Relaxed structures from a DFT study of an adlayer of atomic I on Si-terminated PtSi(011) (axes b < a < c)

They can include metastable forms and reference structures, such as a clean host or a free molecule. Learned potentials proposed many of the starting structures, and made any amorphous part.

A slab (IPt48Si48), relaxed in rev-vdW-DF2 with the first 48 atoms held:
97
Lattice="13.2958 0 0 -5.9615 11.8844 0 0 0 25" pbc="T T F"
Si 6.135 1.099 6
Si 12.101 1.52 6
Si 1.321 4.07 6
Si 7.286 4.491 6
Si -3.494 7.041 6
Si 2.472 7.462 6
Si 4.988 10.012 6
Si -2.342 10.433 6
Pt 3.877 0.831 6.859
Pt 8.06 2.352 6.859
Pt -0.938 3.802 6.859
Pt 3.245 5.323 6.859
Pt 7.544 6.773 6.859
Pt -1.569 8.294 6.859
Pt 2.729 9.744 6.859
Pt 6.912 11.265 6.859
Pt 10.164 0.376 7.21
Pt 1.167 1.826 7.21
Pt 5.35 3.347 7.21
Pt 9.648 4.797 7.21
Pt 0.535 6.318 7.21
Pt 4.834 7.768 7.21
Pt -4.279 9.289 7.21
Pt 0.019 10.739 7.21
Si 7.906 0.108 8.069
Si 10.422 2.658 8.069
Si 3.091 3.079 8.069
Si 5.607 5.629 8.069
Si -1.723 6.051 8.069
Si 0.793 8.601 8.069
Si 6.758 9.022 8.069
Si -4.021 11.572 8.069
Si 4.608 0.151 9.099
Si 7.124 2.701 9.099
Si -0.206 3.122 9.099
Si 2.31 5.672 9.099
Si 8.275 6.093 9.099
Si -2.505 8.643 9.099
Si 3.461 9.065 9.099
Si 5.977 11.615 9.099
Pt 0.567 0.984 9.958
Pt 4.866 2.433 9.958
Pt 9.049 3.955 9.958
Pt 0.051 5.405 9.958
Pt 4.234 6.926 9.958
Pt 8.533 8.376 9.958
Pt -0.58 9.897 9.958
Pt 3.719 11.347 9.958
Pt 6.954 0.473 10.264
Pt 11.175 1.966 10.261
Pt 2.141 3.441 10.26
Pt 6.363 4.94 10.265
Pt -2.684 6.419 10.273
Pt 1.548 7.912 10.265
Pt 5.808 9.385 10.268
Pt -3.268 10.882 10.265
Si 2.846 1.3 11.119
Si 8.944 1.641 11.122
Si -1.975 4.268 11.097
Si 4.132 4.609 11.122
Si 6.514 7.24 11.122
Si -0.691 7.596 11.112
Si 1.699 10.216 11.121
Si 7.799 10.55 11.12
Si -0.428 1.215 12.282
Si 5.535 1.649 12.29
Si 8.058 4.19 12.292
Si 0.74 4.605 12.281
Si 3.235 7.167 12.286
Si 9.219 7.573 12.285
Si -1.574 10.146 12.285
Si 4.391 10.551 12.289
Pt 10.544 0.977 13.035
Pt 1.546 2.425 13.05
Pt 5.728 3.957 13.047
Pt 0.897 6.917 13.045
Pt 5.221 8.365 13.045
Pt -3.898 9.885 13.044
Pt 0.404 11.348 13.048
Pt 10.035 5.382 13.093
Pt 3.577 0.427 13.198
Pt 7.838 1.896 13.203
Pt -1.24 3.402 13.176
Pt 3.029 4.873 13.206
Pt 7.265 6.368 13.2
Pt -1.781 7.865 13.212
Pt 2.43 9.333 13.197
Pt 6.694 10.808 13.201
Si -0.999 5.704 14.096
Si 1.299 0.162 14.161
Si 3.817 2.717 14.168
Si 9.772 3.125 14.156
Si 4.976 6.116 14.157
Si 7.495 8.657 14.165
Si 0.152 9.1 14.159
Si 2.674 11.628 14.171
I -0.539 5.327 16.496

A slab (I4Pt48Si48), relaxed in rev-vdW-DF2 with the first 48 atoms held:
100
Lattice="13.2958 0 0 -5.9615 11.8844 0 0 0 25" pbc="T T F"
Si 6.135 1.099 6
Si 12.101 1.52 6
Si 1.321 4.07 6
Si 7.286 4.491 6
Si -3.494 7.041 6
Si 2.472 7.462 6
Si 4.988 10.012 6
Si -2.342 10.433 6
Pt 3.877 0.831 6.859
Pt 8.06 2.352 6.859
Pt -0.938 3.802 6.859
Pt 3.245 5.323 6.859
Pt 7.544 6.773 6.859
Pt -1.569 8.294 6.859
Pt 2.729 9.744 6.859
Pt 6.912 11.265 6.859
Pt 10.164 0.376 7.21
Pt 1.167 1.826 7.21
Pt 5.35 3.347 7.21
Pt 9.648 4.797 7.21
Pt 0.535 6.318 7.21
Pt 4.834 7.768 7.21
Pt -4.279 9.289 7.21
Pt 0.019 10.739 7.21
Si 7.906 0.108 8.069
Si 10.422 2.658 8.069
Si 3.091 3.079 8.069
Si 5.607 5.629 8.069
Si -1.723 6.051 8.069
Si 0.793 8.601 8.069
Si 6.758 9.022 8.069
Si -4.021 11.572 8.069
Si 4.608 0.151 9.099
Si 7.124 2.701 9.099
Si -0.206 3.122 9.099
Si 2.31 5.672 9.099
Si 8.275 6.093 9.099
Si -2.505 8.643 9.099
Si 3.461 9.065 9.099
Si 5.977 11.615 9.099
Pt 0.567 0.984 9.958
Pt 4.866 2.433 9.958
Pt 9.049 3.955 9.958
Pt 0.051 5.405 9.958
Pt 4.234 6.926 9.958
Pt 8.533 8.376 9.958
Pt -0.58 9.897 9.958
Pt 3.719 11.347 9.958
Pt 1.547 7.901 10.25
Pt 6.946 0.468 10.262
Pt 11.181 1.961 10.278
Pt 2.132 3.442 10.27
Pt 6.363 4.938 10.261
Pt -2.683 6.414 10.272
Pt 5.807 9.383 10.259
Pt -3.267 10.877 10.264
Si 2.837 1.293 11.103
Si 8.937 1.649 11.084
Si -1.954 4.267 11.091
Si 4.128 4.617 11.112
Si 6.514 7.242 11.126
Si -0.689 7.591 11.109
Si 1.693 10.205 11.09
Si 7.797 10.551 11.127
Si -0.431 1.213 12.289
Si 5.552 1.625 12.275
Si 8.054 4.199 12.29
Si 0.745 4.584 12.281
Si 3.254 7.159 12.275
Si 9.212 7.57 12.287
Si -1.562 10.123 12.283
Si 4.401 10.555 12.29
Pt 5.72 3.939 13.043
Pt 0.912 6.902 13.013
Pt 5.221 8.374 13.048
Pt -3.889 9.88 13.03
Pt 10.521 0.974 13.081
Pt 1.553 2.4 13.095
Pt 10.046 5.373 13.071
Pt 0.403 11.325 13.088
Pt 3.589 0.424 13.181
Pt 7.851 1.904 13.18
Pt -1.22 3.404 13.187
Pt 3.034 4.885 13.213
Pt 7.254 6.362 13.205
Pt -1.782 7.841 13.21
Pt 2.42 9.33 13.162
Pt 6.694 10.811 13.214
Si 3.821 2.729 14.102
Si 9.795 3.144 14.117
Si -0.975 5.701 14.111
Si 2.666 11.625 14.1
Si 1.3 0.148 14.157
Si 4.971 6.119 14.162
Si 7.494 8.657 14.175
Si 0.143 9.068 14.152
I 4.276 2.386 16.507
I 9.07 3.455 16.458
I -0.395 5.395 16.492
I 3.107 11.085 16.473

A slab (I4Pt48Si48), relaxed in rev-vdW-DF2 with the first 48 atoms held:
100
Lattice="13.2958 0 0 -5.9615 11.8844 0 0 0 25" pbc="T T F"
Si 6.135 1.099 6
Si 12.101 1.52 6
Si 1.321 4.07 6
Si 7.286 4.491 6
Si -3.494 7.041 6
Si 2.472 7.462 6
Si 4.988 10.012 6
Si -2.342 10.433 6
Pt 3.877 0.831 6.859
Pt 8.06 2.352 6.859
Pt -0.938 3.802 6.859
Pt 3.245 5.323 6.859
Pt 7.544 6.773 6.859
Pt -1.569 8.294 6.859
Pt 2.729 9.744 6.859
Pt 6.912 11.265 6.859
Pt 10.164 0.376 7.21
Pt 1.167 1.826 7.21
Pt 5.35 3.347 7.21
Pt 9.648 4.797 7.21
Pt 0.535 6.318 7.21
Pt 4.834 7.768 7.21
Pt -4.279 9.289 7.21
Pt 0.019 10.739 7.21
Si 7.906 0.108 8.069
Si 10.422 2.658 8.069
Si 3.091 3.079 8.069
Si 5.607 5.629 8.069
Si -1.723 6.051 8.069
Si 0.793 8.601 8.069
Si 6.758 9.022 8.069
Si -4.021 11.572 8.069
Si 4.608 0.151 9.099
Si 7.124 2.701 9.099
Si -0.206 3.122 9.099
Si 2.31 5.672 9.099
Si 8.275 6.093 9.099
Si -2.505 8.643 9.099
Si 3.461 9.065 9.099
Si 5.977 11.615 9.099
Pt 0.567 0.984 9.958
Pt 4.866 2.433 9.958
Pt 9.049 3.955 9.958
Pt 0.051 5.405 9.958
Pt 4.234 6.926 9.958
Pt 8.533 8.376 9.958
Pt -0.58 9.897 9.958
Pt 3.719 11.347 9.958
Pt 6.948 0.465 10.251
Pt 11.18 1.965 10.266
Pt 2.131 3.442 10.273
Pt 6.363 4.939 10.257
Pt -2.685 6.417 10.279
Pt 1.545 7.911 10.26
Pt 5.801 9.381 10.258
Pt -3.264 10.875 10.276
Si 2.853 1.297 11.087
Si 8.941 1.63 11.095
Si -1.959 4.271 11.091
Si 4.126 4.623 11.112
Si 6.512 7.242 11.125
Si -0.692 7.594 11.118
Si 1.693 10.213 11.12
Si 7.793 10.543 11.099
Si -0.454 1.232 12.284
Si 5.529 1.645 12.275
Si 8.047 4.203 12.29
Si 0.738 4.599 12.279
Si 3.237 7.168 12.285
Si 9.203 7.579 12.292
Si -1.597 10.139 12.284
Si 4.361 10.565 12.285
Pt 5.716 3.952 13.043
Pt 0.897 6.917 13.03
Pt 5.21 8.382 13.032
Pt 0.383 11.348 13.032
Pt 10.52 0.979 13.084
Pt 1.543 2.4 13.078
Pt 10.035 5.378 13.083
Pt -3.927 9.886 13.091
Pt 3.575 0.442 13.186
Pt 7.839 1.893 13.172
Pt -1.226 3.418 13.19
Pt 3.028 4.885 13.208
Pt 7.245 6.363 13.206
Pt -1.795 7.866 13.218
Pt 2.414 9.326 13.197
Pt 6.682 10.816 13.171
Si 1.294 0.166 14.109
Si 3.815 2.74 14.11
Si 9.787 3.133 14.106
Si -0.988 5.716 14.109
Si 4.964 6.127 14.169
Si 7.473 8.649 14.154
Si 0.141 9.098 14.168
Si 2.651 11.608 14.161
I 0.612 0.367 16.477
I 4.367 2.456 16.499
I 9.108 3.295 16.477
I -0.402 5.361 16.482

A slab (I4Pt48Si48), relaxed in rev-vdW-DF2 with the first 48 atoms held:
100
Lattice="13.2958 0 0 -5.9615 11.8844 0 0 0 25" pbc="T T F"
Si 6.135 1.099 6
Si 12.101 1.52 6
Si 1.321 4.07 6
Si 7.286 4.491 6
Si -3.494 7.041 6
Si 2.472 7.462 6
Si 4.988 10.012 6
Si -2.342 10.433 6
Pt 3.877 0.831 6.859
Pt 8.06 2.352 6.859
Pt -0.938 3.802 6.859
Pt 3.245 5.323 6.859
Pt 7.544 6.773 6.859
Pt -1.569 8.294 6.859
Pt 2.729 9.744 6.859
Pt 6.912 11.265 6.859
Pt 10.164 0.376 7.21
Pt 1.167 1.826 7.21
Pt 5.35 3.347 7.21
Pt 9.648 4.797 7.21
Pt 0.535 6.318 7.21
Pt 4.834 7.768 7.21
Pt -4.279 9.289 7.21
Pt 0.019 10.739 7.21
Si 7.906 0.108 8.069
Si 10.422 2.658 8.069
Si 3.091 3.079 8.069
Si 5.607 5.629 8.069
Si -1.723 6.051 8.069
Si 0.793 8.601 8.069
Si 6.758 9.022 8.069
Si -4.021 11.572 8.069
Si 4.608 0.151 9.099
Si 7.124 2.701 9.099
Si -0.206 3.122 9.099
Si 2.31 5.672 9.099
Si 8.275 6.093 9.099
Si -2.505 8.643 9.099
Si 3.461 9.065 9.099
Si 5.977 11.615 9.099
Pt 0.567 0.984 9.958
Pt 4.866 2.433 9.958
Pt 9.049 3.955 9.958
Pt 0.051 5.405 9.958
Pt 4.234 6.926 9.958
Pt 8.533 8.376 9.958
Pt -0.58 9.897 9.958
Pt 3.719 11.347 9.958
Pt 6.357 4.933 10.247
Pt 6.95 0.465 10.259
Pt 11.182 1.964 10.269
Pt 2.128 3.444 10.271
Pt -2.677 6.415 10.262
Pt 1.546 7.91 10.265
Pt 5.795 9.388 10.268
Pt -3.268 10.875 10.278
Si 2.854 1.299 11.086
Si 8.945 1.627 11.098
Si -1.956 4.272 11.116
Si 4.121 4.624 11.108
Si 6.503 7.239 11.094
Si -0.684 7.581 11.128
Si 1.696 10.21 11.127
Si 7.783 10.565 11.088
Si -0.454 1.238 12.287
Si 5.529 1.632 12.276
Si 8.042 4.193 12.272
Si 0.729 4.616 12.283
Si 3.246 7.168 12.291
Si 9.21 7.585 12.289
Si -1.6 10.134 12.284
Si 4.375 10.557 12.288
Pt 5.715 3.94 13.023
Pt 10.026 5.387 13.045
Pt 0.917 6.925 13.042
Pt 0.382 11.338 13.038
Pt 10.519 0.978 13.089
Pt 1.543 2.409 13.07
Pt 5.217 8.366 13.085
Pt -3.94 9.892 13.078
Pt 3.568 0.44 13.186
Pt 7.841 1.895 13.18
Pt -1.216 3.418 13.217
Pt 3.027 4.878 13.207
Pt 7.23 6.365 13.166
Pt -1.798 7.846 13.211
Pt 2.433 9.334 13.207
Pt 6.689 10.833 13.179
Si 1.292 0.183 14.12
Si 3.817 2.737 14.11
Si 9.797 3.142 14.1
Si 7.471 8.666 14.102
Si -0.982 5.699 14.164
Si 4.95 6.111 14.158
Si 0.151 9.084 14.173
Si 2.657 11.614 14.162
I 0.594 0.494 16.47
I 4.406 2.453 16.492
I 9.264 3.387 16.5
I 7.937 8.094 16.463

A slab (I4Pt48Si48), relaxed in rev-vdW-DF2 with the first 48 atoms held:
100
Lattice="13.2958 0 0 -5.9615 11.8844 0 0 0 25" pbc="T T F"
Si 6.135 1.099 6
Si 12.101 1.52 6
Si 1.321 4.07 6
Si 7.286 4.491 6
Si -3.494 7.041 6
Si 2.472 7.462 6
Si 4.988 10.012 6
Si -2.342 10.433 6
Pt 3.877 0.831 6.859
Pt 8.06 2.352 6.859
Pt -0.938 3.802 6.859
Pt 3.245 5.323 6.859
Pt 7.544 6.773 6.859
Pt -1.569 8.294 6.859
Pt 2.729 9.744 6.859
Pt 6.912 11.265 6.859
Pt 10.164 0.376 7.21
Pt 1.167 1.826 7.21
Pt 5.35 3.347 7.21
Pt 9.648 4.797 7.21
Pt 0.535 6.318 7.21
Pt 4.834 7.768 7.21
Pt -4.279 9.289 7.21
Pt 0.019 10.739 7.21
Si 7.906 0.108 8.069
Si 10.422 2.658 8.069
Si 3.091 3.079 8.069
Si 5.607 5.629 8.069
Si -1.723 6.051 8.069
Si 0.793 8.601 8.069
Si 6.758 9.022 8.069
Si -4.021 11.572 8.069
Si 4.608 0.151 9.099
Si 7.124 2.701 9.099
Si -0.206 3.122 9.099
Si 2.31 5.672 9.099
Si 8.275 6.093 9.099
Si -2.505 8.643 9.099
Si 3.461 9.065 9.099
Si 5.977 11.615 9.099
Pt 0.567 0.984 9.958
Pt 4.866 2.433 9.958
Pt 9.049 3.955 9.958
Pt 0.051 5.405 9.958
Pt 4.234 6.926 9.958
Pt 8.533 8.376 9.958
Pt -0.58 9.897 9.958
Pt 3.719 11.347 9.958
Pt 6.949 0.469 10.265
Pt 11.179 1.961 10.258
Pt 2.135 3.44 10.265
Pt 6.365 4.932 10.258
Pt -2.679 6.411 10.265
Pt 1.55 7.903 10.258
Pt 5.802 9.382 10.265
Pt -3.264 10.874 10.258
Si 2.843 1.291 11.101
Si 8.942 1.648 11.112
Si -1.972 4.263 11.101
Si 4.128 4.619 11.112
Si 6.51 7.234 11.101
Si -0.686 7.59 11.112
Si 1.696 10.205 11.101
Si 7.795 10.561 11.112
Si -0.404 1.209 12.284
Si 5.566 1.615 12.284
Si 8.078 4.18 12.284
Si 0.751 4.586 12.284
Si 3.263 7.151 12.284
Si 9.233 7.557 12.284
Si -1.551 10.122 12.284
Si 4.419 10.528 12.284
Pt 10.548 0.957 13.026
Pt 5.734 3.928 13.026
Pt 0.92 6.899 13.026
Pt -3.895 9.87 13.026
Pt 1.565 2.407 13.089
Pt 10.046 5.378 13.089
Pt 5.232 8.349 13.089
Pt 0.418 11.32 13.089
Pt 3.589 0.415 13.178
Pt 7.856 1.906 13.216
Pt -1.226 3.387 13.178
Pt 3.042 4.877 13.217
Pt 7.256 6.358 13.179
Pt -1.772 7.848 13.217
Pt 2.442 9.329 13.179
Pt 6.709 10.819 13.216
Si 3.831 2.723 14.102
Si -0.983 5.694 14.102
Si 7.498 8.665 14.102
Si 2.684 11.636 14.102
Si 1.306 0.155 14.158
Si 9.787 3.126 14.158
Si 4.973 6.098 14.158
Si 0.159 9.069 14.158
I 4.288 2.357 16.502
I -0.526 5.327 16.502
I 7.954 8.301 16.502
I 3.139 11.273 16.503

A slab (I6Pt48Si48), relaxed in rev-vdW-DF2 with the first 48 atoms held:
102
Lattice="13.2958 0 0 -5.9615 11.8844 0 0 0 25" pbc="T T F"
Si 6.135 1.099 6
Si 12.101 1.52 6
Si 1.321 4.07 6
Si 7.286 4.491 6
Si -3.494 7.041 6
Si 2.472 7.462 6
Si 4.988 10.012 6
Si -2.342 10.433 6
Pt 3.877 0.831 6.859
Pt 8.06 2.352 6.859
Pt -0.938 3.802 6.859
Pt 3.245 5.323 6.859
Pt 7.544 6.773 6.859
Pt -1.569 8.294 6.859
Pt 2.729 9.744 6.859
Pt 6.912 11.265 6.859
Pt 10.164 0.376 7.21
Pt 1.167 1.826 7.21
Pt 5.35 3.347 7.21
Pt 9.648 4.797 7.21
Pt 0.535 6.318 7.21
Pt 4.834 7.768 7.21
Pt -4.279 9.289 7.21
Pt 0.019 10.739 7.21
Si 7.906 0.108 8.069
Si 10.422 2.658 8.069
Si 3.091 3.079 8.069
Si 5.607 5.629 8.069
Si -1.723 6.051 8.069
Si 0.793 8.601 8.069
Si 6.758 9.022 8.069
Si -4.021 11.572 8.069
Si 4.608 0.151 9.099
Si 7.124 2.701 9.099
Si -0.206 3.122 9.099
Si 2.31 5.672 9.099
Si 8.275 6.093 9.099
Si -2.505 8.643 9.099
Si 3.461 9.065 9.099
Si 5.977 11.615 9.099
Pt 0.567 0.984 9.958
Pt 4.866 2.433 9.958
Pt 9.049 3.955 9.958
Pt 0.051 5.405 9.958
Pt 4.234 6.926 9.958
Pt 8.533 8.376 9.958
Pt -0.58 9.897 9.958
Pt 3.719 11.347 9.958
Pt 6.362 4.931 10.249
Pt 6.944 0.466 10.266
Pt 11.18 1.96 10.273
Pt 2.131 3.439 10.269
Pt -2.684 6.414 10.271
Pt 1.546 7.902 10.253
Pt 5.799 9.383 10.264
Pt -3.263 10.874 10.281
Si 2.856 1.296 11.094
Si 8.938 1.643 11.085
Si -1.957 4.268 11.091
Si 4.127 4.616 11.112
Si 6.505 7.234 11.099
Si -0.69 7.592 11.118
Si 1.689 10.204 11.098
Si 7.79 10.56 11.088
Si -0.441 1.223 12.286
Si 5.545 1.619 12.28
Si 8.063 4.185 12.28
Si 0.736 4.591 12.281
Si 3.26 7.149 12.281
Si 9.224 7.573 12.287
Si -1.577 10.131 12.287
Si 4.402 10.543 12.285
Pt 5.726 3.936 13.02
Pt 0.912 6.906 13.015
Pt 10.518 0.967 13.075
Pt 1.555 2.398 13.07
Pt 10.039 5.378 13.077
Pt 5.225 8.354 13.088
Pt -3.921 9.876 13.081
Pt 0.404 11.319 13.094
Pt 3.591 0.432 13.191
Pt 7.848 1.899 13.18
Pt -1.23 3.407 13.188
Pt 3.03 4.872 13.212
Pt 7.247 6.36 13.171
Pt -1.782 7.856 13.227
Pt 2.435 9.324 13.166
Pt 6.706 10.819 13.184
Si 1.311 0.172 14.122
Si 3.83 2.732 14.115
Si 9.79 3.137 14.121
Si -0.984 5.706 14.112
Si 7.484 8.655 14.109
Si 2.671 11.622 14.106
Si 4.961 6.098 14.159
Si 0.152 9.076 14.154
I 0.574 0.504 16.457
I 4.398 2.459 16.502
I 9.088 3.46 16.465
I -0.384 5.382 16.485
I 7.936 8.106 16.477
I 3.139 11.084 16.473

A slab (I6Pt48Si48), relaxed in rev-vdW-DF2 with the first 48 atoms held:
102
Lattice="13.2958 0 0 -5.9615 11.8844 0 0 0 25" pbc="T T F"
Si 6.135 1.099 6
Si 12.101 1.52 6
Si 1.321 4.07 6
Si 7.286 4.491 6
Si -3.494 7.041 6
Si 2.472 7.462 6
Si 4.988 10.012 6
Si -2.342 10.433 6
Pt 3.877 0.831 6.859
Pt 8.06 2.352 6.859
Pt -0.938 3.802 6.859
Pt 3.245 5.323 6.859
Pt 7.544 6.773 6.859
Pt -1.569 8.294 6.859
Pt 2.729 9.744 6.859
Pt 6.912 11.265 6.859
Pt 10.164 0.376 7.21
Pt 1.167 1.826 7.21
Pt 5.35 3.347 7.21
Pt 9.648 4.797 7.21
Pt 0.535 6.318 7.21
Pt 4.834 7.768 7.21
Pt -4.279 9.289 7.21
Pt 0.019 10.739 7.21
Si 7.906 0.108 8.069
Si 10.422 2.658 8.069
Si 3.091 3.079 8.069
Si 5.607 5.629 8.069
Si -1.723 6.051 8.069
Si 0.793 8.601 8.069
Si 6.758 9.022 8.069
Si -4.021 11.572 8.069
Si 4.608 0.151 9.099
Si 7.124 2.701 9.099
Si -0.206 3.122 9.099
Si 2.31 5.672 9.099
Si 8.275 6.093 9.099
Si -2.505 8.643 9.099
Si 3.461 9.065 9.099
Si 5.977 11.615 9.099
Pt 0.567 0.984 9.958
Pt 4.866 2.433 9.958
Pt 9.049 3.955 9.958
Pt 0.051 5.405 9.958
Pt 4.234 6.926 9.958
Pt 8.533 8.376 9.958
Pt -0.58 9.897 9.958
Pt 3.719 11.347 9.958
Pt 6.946 0.467 10.249
Pt -3.274 10.874 10.249
Pt 11.179 1.961 10.272
Pt 2.128 3.444 10.263
Pt 6.362 4.933 10.274
Pt -2.684 6.409 10.274
Pt 1.552 7.904 10.269
Pt 5.795 9.387 10.274
Si 2.831 1.295 11.093
Si 8.943 1.628 11.098
Si -1.959 4.265 11.091
Si 4.118 4.62 11.089
Si 6.521 7.243 11.094
Si -0.69 7.587 11.089
Si 1.712 10.213 11.115
Si 7.787 10.563 11.117
Si -0.433 1.222 12.287
Si 5.526 1.648 12.279
Si 8.028 4.203 12.285
Si 0.723 4.612 12.284
Si 3.222 7.178 12.287
Si 9.208 7.564 12.279
Si -1.586 10.128 12.273
Si 4.388 10.562 12.289
Pt -3.916 9.881 13.021
Pt 0.392 11.334 13.023
Pt 10.527 0.98 13.09
Pt 1.546 2.419 13.085
Pt 5.696 3.949 13.081
Pt 10.026 5.369 13.081
Pt 0.888 6.921 13.072
Pt 5.213 8.355 13.074
Pt 3.562 0.42 13.167
Pt 7.832 1.896 13.171
Pt -1.227 3.407 13.183
Pt 3.027 4.888 13.183
Pt 7.245 6.388 13.195
Pt -1.783 7.846 13.189
Pt 2.444 9.352 13.217
Pt 6.684 10.833 13.219
Si 3.801 2.719 14.104
Si 9.781 3.137 14.108
Si -0.994 5.696 14.123
Si 4.966 6.123 14.122
Si 7.489 8.689 14.114
Si 0.168 9.096 14.112
Si 1.28 0.17 14.159
Si 2.673 11.625 14.156
I 4.257 2.175 16.472
I 9.052 3.317 16.465
I -0.415 5.228 16.477
I 4.26 6.431 16.469
I 8.096 8.362 16.485
I -0.352 9.489 16.494

A slab (I6Pt48Si48), relaxed in rev-vdW-DF2 with the first 48 atoms held:
102
Lattice="13.2958 0 0 -5.9615 11.8844 0 0 0 25" pbc="T T F"
Si 6.135 1.099 6
Si 12.101 1.52 6
Si 1.321 4.07 6
Si 7.286 4.491 6
Si -3.494 7.041 6
Si 2.472 7.462 6
Si 4.988 10.012 6
Si -2.342 10.433 6
Pt 3.877 0.831 6.859
Pt 8.06 2.352 6.859
Pt -0.938 3.802 6.859
Pt 3.245 5.323 6.859
Pt 7.544 6.773 6.859
Pt -1.569 8.294 6.859
Pt 2.729 9.744 6.859
Pt 6.912 11.265 6.859
Pt 10.164 0.376 7.21
Pt 1.167 1.826 7.21
Pt 5.35 3.347 7.21
Pt 9.648 4.797 7.21
Pt 0.535 6.318 7.21
Pt 4.834 7.768 7.21
Pt -4.279 9.289 7.21
Pt 0.019 10.739 7.21
Si 7.906 0.108 8.069
Si 10.422 2.658 8.069
Si 3.091 3.079 8.069
Si 5.607 5.629 8.069
Si -1.723 6.051 8.069
Si 0.793 8.601 8.069
Si 6.758 9.022 8.069
Si -4.021 11.572 8.069
Si 4.608 0.151 9.099
Si 7.124 2.701 9.099
Si -0.206 3.122 9.099
Si 2.31 5.672 9.099
Si 8.275 6.093 9.099
Si -2.505 8.643 9.099
Si 3.461 9.065 9.099
Si 5.977 11.615 9.099
Pt 0.567 0.984 9.958
Pt 4.866 2.433 9.958
Pt 9.049 3.955 9.958
Pt 0.051 5.405 9.958
Pt 4.234 6.926 9.958
Pt 8.533 8.376 9.958
Pt -0.58 9.897 9.958
Pt 3.719 11.347 9.958
Pt 6.944 0.474 10.27
Pt 11.179 1.962 10.276
Pt 2.127 3.439 10.269
Pt 6.36 4.929 10.264
Pt -2.679 6.414 10.259
Pt 1.543 7.904 10.254
Pt 5.795 9.384 10.264
Pt -3.265 10.873 10.27
Si 2.856 1.295 11.086
Si 8.937 1.646 11.092
Si -1.961 4.274 11.121
Si 4.119 4.615 11.083
Si 6.521 7.239 11.082
Si -0.686 7.578 11.127
Si 1.685 10.208 11.102
Si 7.787 10.562 11.089
Si -0.455 1.234 12.288
Si 5.541 1.63 12.284
Si 8.03 4.197 12.274
Si 0.716 4.61 12.28
Si 3.237 7.16 12.28
Si 9.201 7.59 12.287
Si -1.582 10.128 12.286
Si 4.391 10.552 12.283
Pt 10.022 5.391 13.037
Pt 0.915 6.92 13.033
Pt 10.508 0.974 13.08
Pt 1.548 2.403 13.063
Pt 5.698 3.942 13.066
Pt 5.217 8.352 13.067
Pt -3.929 9.896 13.068
Pt 0.397 11.324 13.091
Pt 3.581 0.431 13.178
Pt 7.844 1.919 13.19
Pt -1.222 3.409 13.221
Pt 3.027 4.866 13.175
Pt 7.237 6.376 13.175
Pt -1.804 7.84 13.207
Pt 2.428 9.339 13.177
Pt 6.694 10.824 13.183
Si 1.297 0.182 14.115
Si 3.823 2.716 14.116
Si 9.794 3.16 14.113
Si 4.96 6.114 14.112
Si 7.485 8.667 14.112
Si 2.658 11.636 14.112
Si -0.99 5.696 14.175
Si 0.137 9.068 14.162
I 0.557 0.504 16.453
I 4.435 2.229 16.461
I 9.258 3.522 16.496
I 4.263 6.44 16.459
I 8.088 8.163 16.454
I 3.122 11.107 16.482

A slab (I6Pt48Si48), relaxed in rev-vdW-DF2 with the first 48 atoms held:
102
Lattice="13.2958 0 0 -5.9615 11.8844 0 0 0 25" pbc="T T F"
Si 6.135 1.099 6
Si 12.101 1.52 6
Si 1.321 4.07 6
Si 7.286 4.491 6
Si -3.494 7.041 6
Si 2.472 7.462 6
Si 4.988 10.012 6
Si -2.342 10.433 6
Pt 3.877 0.831 6.859
Pt 8.06 2.352 6.859
Pt -0.938 3.802 6.859
Pt 3.245 5.323 6.859
Pt 7.544 6.773 6.859
Pt -1.569 8.294 6.859
Pt 2.729 9.744 6.859
Pt 6.912 11.265 6.859
Pt 10.164 0.376 7.21
Pt 1.167 1.826 7.21
Pt 5.35 3.347 7.21
Pt 9.648 4.797 7.21
Pt 0.535 6.318 7.21
Pt 4.834 7.768 7.21
Pt -4.279 9.289 7.21
Pt 0.019 10.739 7.21
Si 7.906 0.108 8.069
Si 10.422 2.658 8.069
Si 3.091 3.079 8.069
Si 5.607 5.629 8.069
Si -1.723 6.051 8.069
Si 0.793 8.601 8.069
Si 6.758 9.022 8.069
Si -4.021 11.572 8.069
Si 4.608 0.151 9.099
Si 7.124 2.701 9.099
Si -0.206 3.122 9.099
Si 2.31 5.672 9.099
Si 8.275 6.093 9.099
Si -2.505 8.643 9.099
Si 3.461 9.065 9.099
Si 5.977 11.615 9.099
Pt 0.567 0.984 9.958
Pt 4.866 2.433 9.958
Pt 9.049 3.955 9.958
Pt 0.051 5.405 9.958
Pt 4.234 6.926 9.958
Pt 8.533 8.376 9.958
Pt -0.58 9.897 9.958
Pt 3.719 11.347 9.958
Pt 6.945 0.473 10.268
Pt 11.175 1.96 10.258
Pt 2.131 3.436 10.267
Pt 6.366 4.929 10.268
Pt -2.684 6.415 10.268
Pt 1.546 7.903 10.258
Pt 5.798 9.378 10.266
Pt -3.263 10.871 10.269
Si 2.86 1.292 11.086
Si 8.937 1.649 11.117
Si -1.979 4.266 11.101
Si 4.125 4.616 11.084
Si 6.527 7.235 11.087
Si -0.692 7.592 11.117
Si 1.688 10.209 11.102
Si 7.792 10.558 11.083
Si -0.428 1.218 12.282
Si 5.554 1.633 12.286
Si 8.06 4.19 12.284
Si 0.734 4.593 12.277
Si 3.239 7.16 12.282
Si 9.222 7.575 12.286
Si -1.568 10.133 12.283
Si 4.402 10.535 12.277
Pt 10.536 0.964 13.03
Pt 0.906 6.906 13.03
Pt 1.556 2.4 13.071
Pt 5.712 3.942 13.063
Pt 10.035 5.387 13.093
Pt 5.224 8.342 13.07
Pt -3.916 9.884 13.066
Pt 0.406 11.329 13.093
Pt 3.59 0.431 13.177
Pt 7.843 1.922 13.224
Pt -1.236 3.398 13.184
Pt 3.038 4.865 13.18
Pt 7.258 6.373 13.178
Pt -1.786 7.865 13.223
Pt 2.431 9.34 13.184
Pt 6.707 10.806 13.179
Si 1.311 0.167 14.114
Si 3.832 2.716 14.116
Si -0.998 5.709 14.104
Si 4.978 6.109 14.113
Si 7.501 8.657 14.117
Si 2.669 11.65 14.105
Si 9.774 3.139 14.162
Si 0.145 9.082 14.163
I 0.571 0.51 16.446
I 4.238 6.451 16.446
I 4.439 2.229 16.462
I -0.527 5.334 16.5
I 8.104 8.172 16.463
I 3.139 11.278 16.5
